Relaxed crystal structures

Ni2CrO3 (Immm), relaxed in r2SCAN+U:
{"group": "Immm", "cell": {"a": 3.029, "b": 9.203, "c": 4.119}, "sites": [["Cr", "2a", 0, 0, 0], ["Ni", "4g", 0, 0.3312, 0], ["O", "2c", 0.5, 0.5, 0], ["O", "4h", 0, 0.3257, 0.5]]}

LiCrO2 (P4/mmm), relaxed in r2SCAN+U:
{"group": "P4/mmm", "cell": {"a": 2.901, "c": 3.884}, "sites": [["Cr", "1a", 0, 0, 0], ["Li", "1d", 0.5, 0.5, 0.5], ["O", "1c", 0.5, 0.5, 0], ["O", "1b", 0, 0, 0.5]]}

Li2CrO3 (I4/mmm), relaxed in r2SCAN+U:
{"group": "I4/mmm", "cell": {"a": 2.883, "c": 11.849}, "sites": [["Cr", "2a", 0, 0, 0], ["Li", "4e", 0, 0, 0.3216], ["O", "2b", 0, 0, 0.5], ["O", "4e", 0, 0, 0.1526]]}
